Relaxed structures from a DFT study of interstitial O at the metastable form of the coincidence interface of IrAl(110) with O-terminated α-quartz SiO2(0001)

They can include metastable forms and reference structures, such as a clean host or a free molecule. Learned potentials proposed many of the starting structures, and made any amorphous part.

A slab (Al63Ir63O73Si30), relaxed in r2SCAN with the first 38 atoms held:
229
Lattice="0 8.4671 0 -14.9678 0 0 0 0 36.99" pbc="T T F"
Si -12.256 1.557 15.006
Si -9.775 5.786 15.06
Si -14.774 5.717 15.226
Si -7.332 1.705 15.258
Si -2.222 1.683 15.301
Si -4.748 5.97 15.283
O -13.635 0.93 15.491
O -1.036 4.882 15.821
O -11.019 5.281 15.92
O -5.954 1.797 16.132
O -8.52 5.962 16.1
O -3.39 6.124 16.163
O -8.517 1.455 16.341
O -11.308 1.643 16.339
O -3.344 1.231 16.429
O -0.981 1.627 16.401
O -5.862 5.511 16.428
O -13.757 5.891 16.5
Al -14.227 0.885 17.113
Al -2.142 5.131 17.144
Al -4.931 0.855 17.307
Al -7.631 5.021 17.32
Al -10.831 0.613 17.726
Al -10.921 5.033 17.654
Al -1.972 0.691 17.846
Al -7.91 0.736 17.88
Al -13.835 4.81 17.919
Ir -12.252 2.88 18.032
Al -4.904 4.964 17.968
Ir -9.26 7.102 18.038
Ir -6.34 2.924 18.108
Ir -0.523 2.973 18.095
Ir -9.247 3.054 18.079
Ir -3.344 3.057 18.126
Ir -12.515 7.248 18.087
Ir -3.443 7.165 18.106
Ir -0.326 7.245 18.101
Ir -6.288 7.28 18.102
O -8.826 2.95 6.512
O -11.394 7.228 6.54
O -6.11 7.231 6.506
O -13.982 2.893 6.644
O -3.605 3.049 6.627
O -1.387 7.302 6.619
O -4.646 2.227 7.547
O -7.116 6.483 7.525
O -12.215 6.388 7.648
O -2.301 6.43 7.623
O -9.701 2.216 7.653
O -14.852 2.111 7.754
Si -8.73 3.463 8.043
Si -11.307 7.661 8.096
Si -6.17 7.696 8.053
Si -13.903 3.359 8.191
Si -3.755 3.425 8.192
Si -1.389 7.648 8.198
O -6.808 0.615 8.502
O -9.348 4.849 8.515
O -12.015 0.506 8.652
O -14.563 4.718 8.697
O -4.459 4.767 8.686
O -2.093 0.485 8.784
O -7.457 3.129 8.979
O -9.996 7.359 8.991
O -12.627 3.031 9.118
O -5.004 7.325 9.105
O -0.151 7.267 9.157
O -2.624 3.029 9.273
Si -6.963 1.738 9.642
Si -9.468 5.979 9.655
Si -12.074 1.657 9.777
Si -14.565 5.891 9.802
Si -4.511 5.942 9.783
Si -2.114 1.63 9.912
O -10.606 1.929 10.393
O -5.558 2.006 10.405
O -13.08 6.162 10.368
O -8.036 6.237 10.367
O -3.054 6.184 10.442
O -0.652 1.862 10.55
O -8.055 1.228 10.713
O -10.54 5.472 10.754
O -13.096 1.18 10.944
O -0.588 5.446 11.014
O -5.55 5.531 10.954
O -3.148 1.181 11.083
Si -9.486 1.391 11.431
Si -11.978 5.676 11.453
Si -7.045 5.704 11.533
Si -4.632 1.498 11.633
Si -2.057 5.717 11.628
Si -14.518 1.444 11.661
O -9.902 8.416 12.017
O -12.434 4.27 12.089
O -7.54 4.274 12.091
O -5.275 0.184 12.309
O -2.622 4.381 12.342
O -0.019 0.107 12.435
O -9.354 2.454 12.639
O -11.879 6.8 12.606
O -14.397 2.651 12.726
O -2.001 6.882 12.743
O -4.549 2.643 12.773
O -7.027 6.76 12.764
Si -10.858 7.892 13.215
Si -13.34 3.73 13.311
Si -8.477 3.651 13.255
Si -6.182 7.949 13.446
Si -3.588 3.737 13.457
Si -1.03 7.92 13.507
O -11.647 0.684 13.802
O -9.444 4.783 13.837
O -14.137 4.96 13.961
O -7.189 0.518 14.16
O -1.987 0.582 14.169
O -4.541 4.838 14.159
O -12.412 3.056 14.429
O -9.993 7.246 14.4
O -7.553 3.095 14.464
O -2.668 3.043 14.6
O -5.19 7.351 14.59
O -0.245 7.177 14.693
Ir -9.371 0.67 20.047
Al -13.834 2.77 19.975
Al -10.834 2.798 20.021
Ir -12.355 4.909 20.044
Al -10.861 7.022 19.958
Al -1.872 7.025 20.026
Ir -12.333 0.679 20.074
Ir -6.379 0.693 20.113
Ir -3.388 0.686 20.083
Ir -0.398 0.719 20.086
Al -7.859 2.808 20.065
Al -4.87 2.785 20.083
Al -1.9 2.818 20.115
Ir -9.372 4.924 20.077
Ir -6.383 4.921 20.096
Ir -3.373 4.941 20.133
Ir -0.376 4.913 20.071
Al -13.869 7.047 20.096
Al -7.859 7.016 20.057
Al -4.879 7.048 20.112
Al -13.839 0.697 22.125
Al -10.871 0.685 22.13
Al -7.876 0.685 22.148
Al -1.891 0.693 22.134
Al -13.86 4.915 22.115
Al -10.847 4.921 22.121
Al -4.879 0.688 22.17
Ir -12.353 2.808 22.163
Ir -9.367 2.786 22.179
Ir -6.376 2.801 22.213
Ir -3.393 2.803 22.212
Ir -0.374 2.797 22.187
Al -7.889 4.923 22.154
Al -4.886 4.924 22.154
Al -1.867 4.924 22.159
Ir -12.346 7.018 22.165
Ir -9.375 7.042 22.179
Ir -6.385 7.029 22.208
Ir -3.373 7.034 22.211
Ir -0.392 7.046 22.174
Ir -0.377 0.679 24.25
Ir -12.347 4.907 24.245
Al -13.852 7.033 24.249
Ir -12.35 0.683 24.253
Ir -9.371 0.681 24.282
Ir -6.385 0.671 24.288
Ir -3.382 0.675 24.284
Al -13.85 2.797 24.295
Al -10.861 2.794 24.297
Al -7.868 2.798 24.293
Al -4.882 2.795 24.344
Al -1.877 2.795 24.285
Ir -9.374 4.912 24.273
Ir -6.378 4.917 24.294
Ir -3.386 4.909 24.276
Ir -0.375 4.914 24.256
Al -10.859 7.038 24.292
Al -7.893 7.035 24.311
Al -4.88 7.033 24.302
Al -1.867 7.034 24.309
Ir -0.33 7.026 26.346
Ir -12.375 7.053 26.326
Al -13.858 0.698 26.381
Al -7.872 0.679 26.446
Al -4.92 0.694 26.414
Al -1.843 0.668 26.377
Ir -12.341 2.784 26.364
Ir -9.335 2.796 26.371
Ir -6.401 2.798 26.407
Ir -3.358 2.778 26.402
Ir -0.409 2.8 26.362
Al -13.794 4.904 26.366
Al -10.894 4.918 26.416
Al -7.888 4.93 26.41
Al -4.854 4.907 26.422
Al -1.913 4.925 26.361
Ir -9.393 7.049 26.388
Ir -6.376 7.04 26.39
Ir -3.391 7.046 26.366
Al -10.861 0.689 26.455
Ir -0.364 4.951 28.3
Ir -3.389 0.621 28.415
Ir -0.397 0.635 28.427
Ir -6.404 4.947 28.426
Ir -9.375 5.038 28.432
Ir -9.388 0.561 28.538
Ir -12.376 0.848 28.503
Ir -12.429 4.745 28.5
Ir -3.304 5.021 28.474
Ir -6.332 0.658 28.552
Al -14.021 2.779 28.633
Al -10.694 2.869 28.591
Al -4.825 2.889 28.568
Al -11.096 6.95 28.587
Al -4.884 6.963 28.581
Al -1.801 7.033 28.553
Al -7.835 7.062 28.646
Ir -7.938 2.759 28.825
Ir -13.772 7.079 28.805
Ir -1.863 2.824 28.871
Al -10.906 0.661 30.395
Al -1.943 1.028 30.412
Al -7.896 4.554 30.365
Al -14.054 5.377 30.449
Al -4.808 0.659 30.474
Al -1.653 4.59 30.458
O -0.379 5.012 31.554

A slab (Al63Ir63O73Si30), relaxed in r2SCAN with the first 38 atoms held:
229
Lattice="0 8.4671 0 -14.9678 0 0 0 0 36.99" pbc="T T F"
Si -12.256 1.557 15.006
Si -9.775 5.786 15.06
Si -14.774 5.717 15.226
Si -7.332 1.705 15.258
Si -2.222 1.683 15.301
Si -4.748 5.97 15.283
O -13.635 0.93 15.491
O -1.036 4.882 15.821
O -11.019 5.281 15.92
O -5.954 1.797 16.132
O -8.52 5.962 16.1
O -3.39 6.124 16.163
O -8.517 1.455 16.341
O -11.308 1.643 16.339
O -3.344 1.231 16.429
O -0.981 1.627 16.401
O -5.862 5.511 16.428
O -13.757 5.891 16.5
Al -14.227 0.885 17.113
Al -2.142 5.131 17.144
Al -4.931 0.855 17.307
Al -7.631 5.021 17.32
Al -10.831 0.613 17.726
Al -10.921 5.033 17.654
Al -1.972 0.691 17.846
Al -7.91 0.736 17.88
Al -13.835 4.81 17.919
Ir -12.252 2.88 18.032
Al -4.904 4.964 17.968
Ir -9.26 7.102 18.038
Ir -6.34 2.924 18.108
Ir -0.523 2.973 18.095
Ir -9.247 3.054 18.079
Ir -3.344 3.057 18.126
Ir -12.515 7.248 18.087
Ir -3.443 7.165 18.106
Ir -0.326 7.245 18.101
Ir -6.288 7.28 18.102
O -1.701 6.726 6.225
O -8.824 2.953 6.509
O -11.378 7.241 6.532
O -6.109 7.238 6.497
O -0.857 7.907 6.513
O -3.603 3.033 6.638
O -14.019 2.857 6.666
O -4.649 2.203 7.544
O -7.116 6.481 7.506
O -9.702 2.216 7.646
O -12.207 6.393 7.628
O -2.227 6.479 7.593
O -14.868 2.097 7.805
Si -8.729 3.46 8.041
Si -6.171 7.688 8.048
Si -11.302 7.664 8.091
Si -1.271 7.743 8.1
Si -13.91 3.354 8.203
Si -3.769 3.401 8.204
O -6.81 0.603 8.508
O -9.346 4.844 8.519
O -12.012 0.506 8.652
O -14.56 4.726 8.686
O -4.476 4.745 8.684
O -2.077 0.466 8.8
O -7.455 3.121 8.975
O -9.995 7.356 8.99
O -12.622 3.033 9.116
O -4.999 7.308 9.089
O -0.119 7.281 9.138
O -2.637 3.012 9.285
Si -6.962 1.732 9.643
Si -9.464 5.978 9.656
Si -12.071 1.658 9.776
Si -14.555 5.905 9.79
Si -4.51 5.928 9.775
Si -2.113 1.615 9.921
O -10.603 1.93 10.391
O -5.554 2.001 10.401
O -13.065 6.156 10.357
O -8.029 6.239 10.361
O -3.05 6.163 10.423
O -0.655 1.865 10.562
O -8.053 1.227 10.718
O -10.529 5.473 10.762
O -13.095 1.185 10.941
O -5.547 5.531 10.954
O -0.579 5.463 11.003
O -3.149 1.163 11.088
Si -9.486 1.392 11.432
Si -11.973 5.676 11.451
Si -7.042 5.705 11.532
Si -4.63 1.498 11.633
Si -2.05 5.722 11.616
Si -14.515 1.446 11.666
O -9.903 8.417 12.017
O -12.43 4.27 12.09
O -7.541 4.275 12.089
O -5.28 0.191 12.315
O -2.605 4.389 12.345
O -0.009 0.109 12.441
O -9.355 2.456 12.638
O -11.881 6.801 12.603
O -14.392 2.653 12.729
O -2.002 6.894 12.724
O -4.54 2.653 12.762
O -7.026 6.76 12.762
Si -10.86 7.892 13.214
Si -13.336 3.733 13.313
Si -8.476 3.652 13.254
Si -6.185 7.95 13.448
Si -3.579 3.743 13.454
Si -1.03 7.921 13.502
O -11.647 0.685 13.801
O -9.443 4.783 13.838
O -14.133 4.963 13.962
O -7.194 0.516 14.162
O -1.987 0.583 14.168
O -4.535 4.841 14.156
O -12.409 3.057 14.431
O -9.994 7.245 14.399
O -7.551 3.094 14.462
O -2.667 3.043 14.6
O -5.192 7.351 14.591
O -0.253 7.174 14.69
Ir -9.374 0.669 20.046
Al -13.835 2.768 19.976
Al -10.837 2.795 20.02
Ir -12.359 4.906 20.047
Al -10.863 7.02 19.958
Al -1.871 7.023 20.029
Ir -12.338 0.678 20.076
Ir -6.378 0.693 20.11
Ir -3.385 0.685 20.086
Ir -0.399 0.716 20.094
Al -7.859 2.806 20.063
Al -4.868 2.784 20.083
Al -1.897 2.817 20.117
Ir -9.376 4.923 20.073
Ir -6.381 4.92 20.093
Ir -3.37 4.94 20.135
Ir -0.376 4.911 20.079
Al -13.871 7.045 20.098
Al -7.86 7.015 20.054
Al -4.876 7.047 20.111
Al -13.84 0.693 22.134
Al -10.875 0.682 22.129
Al -7.877 0.684 22.141
Al -1.889 0.691 22.143
Al -13.861 4.912 22.121
Al -10.852 4.919 22.119
Al -7.89 4.922 22.142
Al -4.876 0.687 22.168
Ir -12.357 2.804 22.168
Ir -9.37 2.784 22.174
Ir -6.374 2.801 22.207
Ir -3.389 2.801 22.216
Ir -0.374 2.793 22.203
Al -4.882 4.923 22.152
Al -1.866 4.922 22.165
Ir -12.351 7.015 22.169
Ir -9.377 7.041 22.174
Ir -6.383 7.028 22.202
Ir -3.37 7.034 22.215
Ir -0.391 7.044 22.189
Ir -12.354 0.676 24.261
Ir -9.373 0.678 24.274
Ir -6.384 0.671 24.279
Ir -3.379 0.676 24.291
Ir -0.378 0.675 24.279
Al -13.85 2.793 24.308
Al -10.862 2.79 24.292
Al -7.871 2.795 24.281
Al -4.88 2.794 24.34
Al -1.878 2.794 24.302
Ir -12.352 4.904 24.251
Ir -9.373 4.911 24.26
Ir -6.382 4.916 24.278
Ir -3.38 4.908 24.282
Ir -0.374 4.912 24.275
Al -13.851 7.029 24.266
Al -10.864 7.035 24.289
Al -7.894 7.036 24.299
Al -4.879 7.032 24.296
Al -1.866 7.031 24.322
Ir -12.378 7.044 26.345
Al -13.851 0.694 26.403
Al -7.872 0.677 26.435
Al -4.925 0.695 26.406
Al -1.851 0.672 26.393
Ir -12.337 2.777 26.365
Ir -9.331 2.793 26.361
Ir -6.407 2.798 26.393
Ir -3.358 2.788 26.418
Ir -0.404 2.812 26.399
Al -13.812 4.9 26.387
Al -10.873 4.913 26.384
Al -7.888 4.93 26.395
Al -4.881 4.908 26.386
Al -1.893 4.927 26.389
Ir -9.393 7.048 26.377
Ir -6.38 7.042 26.375
Ir -3.393 7.043 26.367
Ir -0.334 7.018 26.391
Al -10.856 0.686 26.45
Ir -3.414 0.615 28.415
Ir -12.373 4.757 28.448
Ir -0.357 4.947 28.416
Ir -9.365 5.028 28.416
Ir -6.409 4.955 28.413
Ir -3.372 5.003 28.43
Ir -9.375 0.563 28.529
Ir -0.398 0.638 28.453
Ir -6.339 0.651 28.544
Ir -12.349 0.843 28.512
Al -1.836 7.036 28.55
Al -13.97 2.77 28.621
Al -10.675 2.859 28.586
Al -4.883 2.874 28.563
Al -11.054 6.959 28.577
Al -4.907 6.972 28.577
Al -7.843 7.056 28.638
Ir -7.931 2.756 28.833
Ir -1.9 2.79 28.846
Ir -13.741 7.095 28.8
Al -10.874 0.66 30.41
Al -1.987 0.985 30.421
Al -7.895 4.557 30.359
Al -1.896 4.612 30.371
Al -13.792 5.359 30.401
Al -4.828 0.645 30.495

A slab (Al63Ir63O73Si30), relaxed in r2SCAN with the first 38 atoms held:
229
Lattice="0 8.4671 0 -14.9678 0 0 0 0 36.99" pbc="T T F"
Si -12.256 1.557 15.006
Si -9.775 5.786 15.06
Si -14.774 5.717 15.226
Si -7.332 1.705 15.258
Si -2.222 1.683 15.301
Si -4.748 5.97 15.283
O -13.635 0.93 15.491
O -1.036 4.882 15.821
O -11.019 5.281 15.92
O -5.954 1.797 16.132
O -8.52 5.962 16.1
O -3.39 6.124 16.163
O -8.517 1.455 16.341
O -11.308 1.643 16.339
O -3.344 1.231 16.429
O -0.981 1.627 16.401
O -5.862 5.511 16.428
O -13.757 5.891 16.5
Al -14.227 0.885 17.113
Al -2.142 5.131 17.144
Al -4.931 0.855 17.307
Al -7.631 5.021 17.32
Al -10.831 0.613 17.726
Al -10.921 5.033 17.654
Al -1.972 0.691 17.846
Al -7.91 0.736 17.88
Al -13.835 4.81 17.919
Ir -12.252 2.88 18.032
Al -4.904 4.964 17.968
Ir -9.26 7.102 18.038
Ir -6.34 2.924 18.108
Ir -0.523 2.973 18.095
Ir -9.247 3.054 18.079
Ir -3.344 3.057 18.126
Ir -12.515 7.248 18.087
Ir -3.443 7.165 18.106
Ir -0.326 7.245 18.101
Ir -6.288 7.28 18.102
O -14.287 2.348 6.274
O -8.813 2.958 6.507
O -13.406 3.52 6.472
O -6.111 7.228 6.507
O -3.596 3.064 6.62
O -11.433 7.188 6.561
O -1.387 7.28 6.632
O -4.64 2.233 7.529
O -7.117 6.482 7.527
O -9.694 2.217 7.64
O -2.309 6.407 7.627
O -14.773 2.184 7.67
O -12.239 6.372 7.696
Si -8.728 3.464 8.041
Si -13.78 3.457 8.076
Si -11.321 7.652 8.107
Si -6.169 7.694 8.053
Si -3.752 3.425 8.188
Si -1.404 7.625 8.213
O -6.804 0.615 8.501
O -9.35 4.847 8.517
O -12.017 0.513 8.64
O -14.544 4.709 8.713
O -4.459 4.761 8.693
O -2.102 0.473 8.777
O -7.458 3.128 8.981
O -10 7.358 8.99
O -12.606 3.042 9.107
O -5.001 7.321 9.103
O -0.165 7.255 9.172
O -2.617 3.02 9.261
Si -6.961 1.737 9.642
Si -9.47 5.978 9.656
Si -12.069 1.668 9.767
Si -14.563 5.881 9.814
Si -4.51 5.94 9.785
Si -2.112 1.622 9.905
O -10.597 1.923 10.384
O -5.554 2.006 10.401
O -13.083 6.173 10.384
O -8.036 6.238 10.366
O -3.052 6.183 10.442
O -0.647 1.847 10.532
O -8.049 1.223 10.716
O -10.541 5.474 10.756
O -13.089 1.189 10.935
O -0.589 5.433 11.022
O -5.55 5.532 10.956
O -3.145 1.181 11.08
Si -9.483 1.389 11.429
Si -11.977 5.678 11.46
Si -7.046 5.706 11.533
Si -14.514 1.446 11.65
Si -4.63 1.497 11.631
Si -2.056 5.716 11.631
O -9.9 8.415 12.018
O -12.432 4.27 12.091
O -7.541 4.275 12.091
O -5.273 0.183 12.307
O -2.627 4.384 12.344
O -0.011 0.111 12.432
O -9.355 2.455 12.634
O -11.874 6.798 12.615
O -14.4 2.654 12.715
O -1.996 6.886 12.74
O -4.548 2.64 12.772
O -7.028 6.762 12.763
Si -10.854 7.893 13.219
Si -13.344 3.729 13.308
Si -8.478 3.651 13.253
Si -6.181 7.95 13.444
Si -3.591 3.736 13.459
Si -1.023 7.923 13.503
O -11.643 0.685 13.803
O -9.445 4.783 13.836
O -14.139 4.959 13.961
O -7.187 0.52 14.159
O -1.982 0.584 14.167
O -4.544 4.836 14.161
O -12.417 3.054 14.428
O -9.988 7.248 14.403
O -7.555 3.094 14.463
O -2.67 3.043 14.602
O -5.189 7.35 14.588
O -0.242 7.177 14.69
Ir -9.374 0.668 20.045
Al -13.835 2.766 19.976
Al -10.837 2.794 20.02
Ir -12.359 4.905 20.046
Al -10.863 7.019 19.957
Al -1.871 7.022 20.028
Ir -12.337 0.676 20.075
Ir -6.378 0.691 20.11
Ir -3.385 0.683 20.086
Ir -0.399 0.715 20.094
Al -7.859 2.805 20.062
Al -4.868 2.782 20.082
Al -1.897 2.815 20.117
Ir -9.376 4.921 20.072
Ir -6.381 4.919 20.093
Ir -3.37 4.938 20.134
Ir -0.376 4.91 20.078
Al -13.871 7.044 20.097
Al -7.86 7.013 20.054
Al -4.876 7.046 20.111
Al -13.84 0.691 22.133
Al -10.875 0.68 22.128
Al -7.877 0.682 22.14
Al -1.889 0.689 22.142
Al -13.861 4.91 22.12
Al -10.851 4.916 22.117
Al -7.89 4.919 22.141
Al -4.876 0.685 22.167
Ir -12.357 2.802 22.167
Ir -9.37 2.781 22.173
Ir -6.374 2.798 22.206
Ir -3.389 2.798 22.215
Ir -0.374 2.791 22.201
Al -4.882 4.921 22.151
Al -1.866 4.92 22.164
Ir -12.351 7.013 22.168
Ir -9.377 7.039 22.173
Ir -6.383 7.026 22.201
Ir -3.37 7.032 22.214
Ir -0.391 7.042 22.188
Ir -12.352 4.901 24.249
Ir -12.354 0.673 24.259
Ir -9.373 0.675 24.272
Ir -6.384 0.668 24.278
Ir -3.379 0.673 24.289
Ir -0.378 0.672 24.277
Al -13.85 2.79 24.306
Al -10.861 2.787 24.29
Al -7.87 2.792 24.279
Al -4.88 2.791 24.338
Al -1.878 2.791 24.3
Ir -9.373 4.908 24.258
Ir -6.382 4.913 24.277
Ir -3.38 4.905 24.28
Ir -0.374 4.909 24.273
Al -13.851 7.026 24.264
Al -10.864 7.032 24.288
Al -7.894 7.033 24.297
Al -4.879 7.029 24.295
Al -1.866 7.028 24.32
Ir -12.378 7.04 26.343
Al -13.851 0.69 26.401
Al -10.856 0.683 26.448
Al -7.872 0.674 26.433
Al -4.925 0.691 26.404
Al -1.851 0.668 26.391
Ir -12.337 2.773 26.363
Ir -9.331 2.79 26.359
Ir -6.407 2.794 26.391
Ir -3.358 2.784 26.415
Ir -0.403 2.809 26.397
Al -13.811 4.897 26.385
Al -10.873 4.909 26.382
Al -7.887 4.926 26.393
Al -4.881 4.904 26.383
Al -1.893 4.923 26.387
Ir -9.393 7.044 26.375
Ir -6.38 7.038 26.374
Ir -3.393 7.039 26.365
Ir -0.333 7.014 26.389
Ir -3.414 0.611 28.413
Ir -12.373 4.753 28.446
Ir -0.357 4.942 28.414
Ir -9.365 5.024 28.413
Ir -6.409 4.951 28.41
Ir -3.372 4.998 28.428
Ir -9.375 0.558 28.527
Ir -6.338 0.646 28.542
Ir -0.398 0.634 28.451
Ir -12.349 0.839 28.509
Al -1.836 7.032 28.548
Al -13.97 2.766 28.619
Al -10.675 2.855 28.584
Al -4.882 2.87 28.561
Al -11.053 6.954 28.575
Al -4.907 6.967 28.575
Al -7.843 7.052 28.636
Ir -7.93 2.751 28.83
Ir -1.9 2.785 28.843
Ir -13.741 7.091 28.797
Al -10.874 0.656 30.407
Al -1.987 0.981 30.419
Al -7.895 4.552 30.357
Al -1.896 4.607 30.368
Al -13.792 5.355 30.398
Al -4.828 0.64 30.493

A slab (Al63Ir63O73Si30), relaxed in r2SCAN with the first 38 atoms held:
229
Lattice="0 8.4671 0 -14.9678 0 0 0 0 36.99" pbc="T T F"
Si -12.256 1.557 15.006
Si -9.775 5.786 15.06
Si -14.774 5.717 15.226
Si -7.332 1.705 15.258
Si -2.222 1.683 15.301
Si -4.748 5.97 15.283
O -13.635 0.93 15.491
O -1.036 4.882 15.821
O -11.019 5.281 15.92
O -5.954 1.797 16.132
O -8.52 5.962 16.1
O -3.39 6.124 16.163
O -8.517 1.455 16.341
O -11.308 1.643 16.339
O -3.344 1.231 16.429
O -0.981 1.627 16.401
O -5.862 5.511 16.428
O -13.757 5.891 16.5
Al -14.227 0.885 17.113
Al -2.142 5.131 17.144
Al -4.931 0.855 17.307
Al -7.631 5.021 17.32
Al -10.831 0.613 17.726
Al -10.921 5.033 17.654
Al -1.972 0.691 17.846
Al -7.91 0.736 17.88
Al -13.835 4.81 17.919
Ir -12.252 2.88 18.032
Al -4.904 4.964 17.968
Ir -9.26 7.102 18.038
Ir -6.34 2.924 18.108
Ir -0.523 2.973 18.095
Ir -9.247 3.054 18.079
Ir -3.344 3.057 18.126
Ir -12.515 7.248 18.087
Ir -3.443 7.165 18.106
Ir -0.326 7.245 18.101
Ir -6.288 7.28 18.102
O -3.878 2.451 6.224
O -8.83 2.96 6.5
O -11.392 7.231 6.537
O -6.113 7.209 6.515
O -13.97 2.898 6.638
O -3.046 3.629 6.561
O -1.415 7.272 6.635
O -4.563 2.27 7.532
O -7.121 6.45 7.522
O -9.708 2.216 7.632
O -12.214 6.389 7.643
O -14.844 2.11 7.742
O -2.318 6.423 7.666
Si -8.733 3.455 8.036
Si -3.622 3.515 8.102
Si -11.303 7.659 8.095
Si -6.189 7.667 8.064
Si -13.901 3.36 8.187
Si -1.394 7.647 8.209
O -6.835 0.586 8.501
O -9.349 4.837 8.523
O -12.009 0.504 8.653
O -14.561 4.718 8.694
O -4.439 4.754 8.697
O -2.086 0.498 8.775
O -7.456 3.11 8.961
O -9.991 7.351 8.986
O -12.627 3.029 9.118
O -5.019 7.31 9.114
O -0.147 7.269 9.157
O -2.589 3.048 9.259
Si -6.966 1.722 9.634
Si -9.466 5.974 9.657
Si -12.07 1.657 9.777
Si -14.563 5.89 9.801
Si -4.509 5.93 9.789
Si -2.104 1.648 9.904
O -10.601 1.933 10.388
O -5.556 1.985 10.385
O -13.077 6.16 10.365
O -8.031 6.234 10.364
O -0.639 1.859 10.545
O -3.056 6.191 10.451
O -8.054 1.227 10.717
O -10.537 5.473 10.759
O -13.087 1.179 10.947
O -0.588 5.448 11.012
O -5.548 5.514 10.957
O -3.14 1.199 11.072
Si -9.486 1.392 11.431
Si -11.977 5.676 11.454
Si -7.042 5.702 11.534
Si -4.628 1.502 11.62
Si -2.054 5.719 11.631
Si -14.511 1.442 11.661
O -9.906 8.417 12.014
O -12.434 4.27 12.089
O -7.545 4.275 12.093
O -5.261 0.188 12.31
O -2.617 4.383 12.344
O -0.013 0.106 12.435
O -9.356 2.453 12.64
O -11.882 6.801 12.606
O -14.394 2.649 12.727
O -1.995 6.882 12.746
O -4.553 2.653 12.755
O -7.02 6.766 12.757
Si -10.859 7.892 13.214
Si -13.34 3.73 13.312
Si -8.479 3.65 13.256
Si -6.175 7.954 13.442
Si -3.591 3.737 13.453
Si -1.024 7.921 13.508
O -11.647 0.684 13.802
O -9.447 4.782 13.838
O -14.137 4.96 13.961
O -7.184 0.522 14.156
O -1.982 0.583 14.169
O -4.541 4.839 14.158
O -12.411 3.056 14.43
O -9.992 7.245 14.398
O -7.555 3.096 14.466
O -2.676 3.039 14.597
O -5.189 7.351 14.589
O -0.242 7.179 14.695
Ir -9.374 0.67 20.045
Al -13.835 2.769 19.976
Al -10.837 2.796 20.02
Ir -12.359 4.907 20.046
Al -10.863 7.021 19.957
Al -1.871 7.024 20.028
Ir -12.338 0.678 20.075
Ir -6.378 0.694 20.109
Ir -3.385 0.686 20.085
Ir -0.399 0.717 20.093
Al -7.859 2.807 20.062
Al -4.868 2.785 20.082
Al -1.897 2.817 20.117
Ir -9.376 4.924 20.072
Ir -6.381 4.921 20.092
Ir -3.37 4.941 20.134
Ir -0.376 4.912 20.077
Al -13.871 7.046 20.097
Al -7.86 7.016 20.054
Al -4.876 7.048 20.11
Al -13.84 0.695 22.132
Al -10.875 0.684 22.128
Al -7.877 0.685 22.139
Al -1.889 0.693 22.141
Al -13.861 4.913 22.119
Al -10.851 4.92 22.117
Al -7.89 4.923 22.14
Al -4.876 0.688 22.166
Ir -12.357 2.805 22.167
Ir -9.37 2.785 22.173
Ir -6.374 2.802 22.206
Ir -3.389 2.802 22.215
Ir -0.374 2.794 22.201
Al -4.882 4.925 22.151
Al -1.866 4.923 22.164
Ir -12.351 7.017 22.167
Ir -9.377 7.042 22.173
Ir -6.383 7.03 22.2
Ir -3.37 7.036 22.214
Ir -0.391 7.046 22.187
Ir -12.352 4.906 24.248
Ir -12.354 0.677 24.259
Ir -9.373 0.68 24.272
Ir -6.384 0.673 24.277
Ir -3.379 0.678 24.289
Ir -0.377 0.677 24.277
Al -13.85 2.795 24.305
Al -10.861 2.792 24.29
Al -7.87 2.797 24.279
Al -4.88 2.796 24.338
Al -1.878 2.796 24.3
Ir -9.373 4.913 24.258
Ir -6.382 4.918 24.276
Ir -3.38 4.91 24.28
Ir -0.374 4.914 24.273
Al -13.851 7.031 24.264
Al -10.864 7.037 24.287
Al -7.894 7.037 24.297
Al -4.879 7.034 24.294
Al -1.866 7.033 24.32
Ir -12.378 7.046 26.342
Al -13.851 0.696 26.4
Al -10.856 0.688 26.447
Al -7.872 0.679 26.432
Al -4.925 0.697 26.403
Al -1.851 0.674 26.39
Ir -12.337 2.779 26.362
Ir -9.331 2.795 26.358
Ir -6.407 2.8 26.39
Ir -3.358 2.79 26.415
Ir -0.403 2.814 26.397
Al -13.812 4.902 26.384
Al -10.873 4.915 26.382
Al -7.887 4.932 26.392
Al -4.881 4.91 26.383
Al -1.893 4.929 26.387
Ir -9.393 7.05 26.374
Ir -6.379 7.044 26.373
Ir -3.393 7.045 26.364
Ir -0.333 7.02 26.388
Ir -3.413 0.617 28.412
Ir -0.398 0.641 28.45
Ir -12.373 4.759 28.445
Ir -0.357 4.949 28.413
Ir -9.365 5.03 28.413
Ir -6.409 4.957 28.41
Ir -3.372 5.005 28.427
Ir -9.375 0.565 28.526
Ir -6.338 0.653 28.541
Ir -12.349 0.845 28.509
Al -1.836 7.038 28.547
Al -13.97 2.772 28.619
Al -10.675 2.861 28.584
Al -4.882 2.876 28.56
Al -11.053 6.961 28.574
Al -4.907 6.974 28.575
Al -7.843 7.059 28.636
Ir -7.93 2.758 28.829
Ir -1.9 2.792 28.843
Ir -13.741 7.098 28.796
Al -10.874 0.662 30.407
Al -1.987 0.988 30.418
Al -7.895 4.559 30.356
Al -1.896 4.614 30.368
Al -13.792 5.362 30.398
Al -4.828 0.647 30.492
